Relaxed structures: P63/mmc Ti2GaN(0001) on P63mc AlN(0001)A

4 cells of Ti2GaN(0001) on 4 of AlN(0001)A, with [2-1-10] along [11-20]; the film is strained by +3.6% and +3.6% in the plane and −2.0% along its normal. The learned potential PET-MAD placed the film on the substrate, for up to three pairs of terminations. DFT then relaxed up to 6 Å on each side of the interface, with the rest of the substrate held and the rest of the film rigid, and the same atoms of each slab alone.

The interface (36 Al, 8 Ga, 44 N and 16 Ti atoms), relaxed in r2SCAN+rVV10:
104
Lattice="6.2031 0 0 -3.1016 5.3721 0 0 0 48" pbc="T T F"
N 1.55 0.866 7.138
N -0.026 3.592 7.138
N 3.122 3.594 7.135
Al -1.552 4.475 7.585
Al 0.213 1.912 7.671
Al 2.885 1.915 7.67
Al 1.548 4.227 7.67
N -0.023 1.776 9.526
N 3.123 1.777 9.524
N 1.55 4.501 9.524
N -1.551 4.476 9.554
Al 1.55 0.866 10.1
Al 4.651 0.894 10.125
Al -0.026 3.595 10.1
Al 3.126 3.595 10.1
N 1.551 0.895 11.996
N 4.652 0.895 11.996
N 0 3.581 11.996
N 3.102 3.581 11.996
Al 0 1.791 12.585
Al 3.102 1.791 12.585
Al -1.551 4.477 12.585
Al 1.551 4.477 12.585
N 0 1.791 14.482
N 3.102 1.791 14.482
N -1.551 4.477 14.482
N 1.551 4.477 14.482
Al 1.551 0.895 15.071
Al 4.652 0.895 15.071
Al 0 3.581 15.071
Al 3.102 3.581 15.071
N 1.551 0.895 16.968
N 4.652 0.895 16.968
N 0 3.581 16.968
N 3.102 3.581 16.968
Al 0 1.791 17.557
Al 3.102 1.791 17.557
Al -1.551 4.477 17.557
Al 1.551 4.477 17.557
N 0 1.791 19.454
N 3.102 1.791 19.454
N -1.551 4.477 19.454
N 1.551 4.477 19.454
Al 1.551 0.895 20.043
Al 4.652 0.895 20.043
Al 0 3.581 20.043
Al 3.102 3.581 20.043
N 1.551 0.895 21.94
N 4.652 0.895 21.94
N 0 3.581 21.94
N 3.102 3.581 21.94
Al 0 1.791 22.529
Al 3.102 1.791 22.529
Al -1.551 4.477 22.529
Al 1.551 4.477 22.529
N 0 1.79 24.444
N 3.101 1.798 24.424
N -1.558 4.472 24.424
N 1.558 4.472 24.424
Al 1.565 0.886 25.001
Al 4.637 0.886 25.001
Al 0 3.598 25.001
Al 3.102 3.581 25.039
N 1.571 0.882 26.891
N 4.63 0.881 26.89
N -0.001 3.606 26.891
N 3.102 3.58 26.974
Al -0.001 1.79 27.339
Al 3.101 1.771 27.573
Al -1.535 4.485 27.573
Al 1.535 4.484 27.57
N -0.006 1.791 29.145
Ti 1.494 0.925 30.124
Ti 4.706 0.923 30.121
Ti 0 3.516 30.12
Ti 3.095 3.582 30.159
N 1.557 2.686 31.273
N 4.645 2.687 31.274
N -0.004 5.371 31.28
N 3.102 5.362 31.273
Ti 0.003 1.786 32.402
Ti 3.103 1.778 32.359
Ti -1.542 4.477 32.359
Ti 1.545 4.477 32.36
Ga 1.548 0.895 34.494
Ga 4.649 0.895 34.494
Ga -0.003 3.581 34.494
Ga 3.099 3.581 34.494
Ti -0.01 1.79 36.601
Ti 3.092 1.79 36.601
Ti -1.561 4.476 36.601
Ti 1.541 4.476 36.601
N 3.092 0 37.711
N 6.193 0 37.711
N 1.541 2.686 37.711
N 4.643 2.686 37.711
Ti 1.542 0.894 38.823
Ti 4.644 0.894 38.823
Ti -0.009 3.58 38.823
Ti 3.093 3.58 38.823
Ga -0.005 1.787 40.947
Ga 3.096 1.787 40.947
Ga -1.556 4.473 40.947
Ga 1.545 4.473 40.947

The strained slab of P63/mmc Ti2GaN(0001) alone (8 Ga, 8 N and 16 Ti atoms), relaxed in r2SCAN+rVV10:
32
Lattice="6.2031 0 0 -3.1016 5.3721 0 0 0 24" pbc="T T F"
Ti 1.545 0.89 6.601
Ti 4.646 0.89 6.601
Ti -0.006 3.576 6.601
Ti 3.095 3.576 6.601
N 1.55 2.678 7.681
N 4.652 2.678 7.681
N 0 5.364 7.681
N 3.101 5.364 7.681
Ti 0.002 1.781 8.797
Ti 3.104 1.781 8.797
Ti -1.548 4.467 8.797
Ti 1.553 4.467 8.797
Ga 1.554 0.888 10.92
Ga 4.656 0.888 10.92
Ga 0.003 3.574 10.92
Ga 3.105 3.574 10.92
Ti -0.003 1.783 13.027
Ti 3.098 1.783 13.027
Ti -1.554 4.469 13.027
Ti 1.547 4.469 13.027
N 1.548 2.679 14.137
N 4.649 2.679 14.137
N -0.003 5.365 14.137
N 3.098 5.365 14.137
Ti 1.548 0.887 15.25
Ti 4.65 0.887 15.25
Ti -0.002 3.573 15.25
Ti 3.099 3.573 15.25
Ga 0.001 1.78 17.374
Ga 3.103 1.78 17.374
Ga -1.55 4.466 17.374
Ga 1.552 4.466 17.374

The interface (36 Al, 8 Ga, 44 N and 16 Ti atoms), relaxed in r2SCAN+rVV10:
104
Lattice="6.2031 0 0 -3.1016 5.3721 0 0 0 48" pbc="T T F"
Al 4.652 2.683 7.117
N 4.652 1.018 7.958
N -0.111 3.517 7.961
N 3.21 3.516 7.96
N 1.548 0.893 8.202
Al 1.549 4.474 8.36
Al 0.085 1.739 8.718
Al 3.015 1.738 8.718
Al -1.552 4.575 8.718
N 1.549 4.475 10.375
N -0.009 1.795 10.582
N 3.11 1.794 10.582
N -1.552 4.465 10.582
Al 1.55 0.893 11.135
Al 4.651 0.88 11.118
Al 0.01 3.589 11.118
Al 3.088 3.586 11.116
N 1.551 0.895 13.012
N 4.652 0.895 13.012
N 0 3.581 13.012
N 3.102 3.581 13.012
Al 0 1.791 13.6
Al 3.102 1.791 13.6
Al -1.551 4.477 13.6
Al 1.551 4.477 13.6
N 0 1.791 15.498
N 3.102 1.791 15.498
N -1.551 4.477 15.498
N 1.551 4.477 15.498
Al 1.551 0.895 16.086
Al 4.652 0.895 16.086
Al 0 3.581 16.086
Al 3.102 3.581 16.086
N 1.551 0.895 17.983
N 4.652 0.895 17.983
N 0 3.581 17.983
N 3.102 3.581 17.983
Al 0 1.791 18.572
Al 3.102 1.791 18.572
Al -1.551 4.477 18.572
Al 1.551 4.477 18.572
N 0 1.791 20.469
N 3.102 1.791 20.469
N -1.551 4.477 20.469
N 1.551 4.477 20.469
Al 1.551 0.895 21.058
Al 4.652 0.895 21.058
Al 0 3.581 21.058
Al 3.102 3.581 21.058
N 1.551 0.895 22.955
N 4.652 0.895 22.955
N 0 3.581 22.955
N 3.102 3.581 22.955
Al -0.01 1.797 23.543
Al 3.112 1.797 23.543
Al -1.551 4.465 23.543
Al 1.551 4.477 23.537
N -0.014 1.799 25.448
N 3.116 1.799 25.449
N -1.551 4.46 25.449
N 1.551 4.477 25.418
Al 1.55 0.896 25.908
Al 4.653 0.854 26.073
Al 0.036 3.602 26.073
Al 3.065 3.602 26.073
N 1.55 0.896 27.791
N 4.653 0.897 27.954
N -0.001 3.58 27.954
N 3.103 3.58 27.957
Al 0.007 1.787 28.21
Al 3.095 1.785 28.209
Al -1.55 4.486 28.209
Ti 4.65 0.924 30.146
Ti -0.026 3.569 30.146
Ti 3.124 3.569 30.142
Ti 1.55 0.896 30.258
N -1.548 2.685 31.325
N 1.553 2.694 31.32
N 0.007 5.368 31.322
N 3.096 5.367 31.32
Ti 0 1.791 32.429
Ti 3.111 1.793 32.428
Ti -1.548 4.468 32.428
Ti 1.554 4.475 32.388
Ga 1.551 0.896 34.543
Ga 4.653 0.896 34.543
Ga 0.001 3.582 34.543
Ga 3.102 3.582 34.543
Ti -0.006 1.791 36.65
Ti 3.095 1.791 36.65
Ti -1.557 4.477 36.65
Ti 1.545 4.477 36.65
N 3.096 0.001 37.76
N 6.197 0.001 37.76
N 1.545 2.687 37.76
N 4.646 2.687 37.76
Ti 1.546 0.895 38.873
Ti 4.647 0.895 38.873
Ti -0.005 3.581 38.873
Ti 3.097 3.581 38.873
Ga -0.002 1.789 40.997
Ga 3.1 1.789 40.997
Ga -1.553 4.475 40.997
Ga 1.549 4.475 40.997
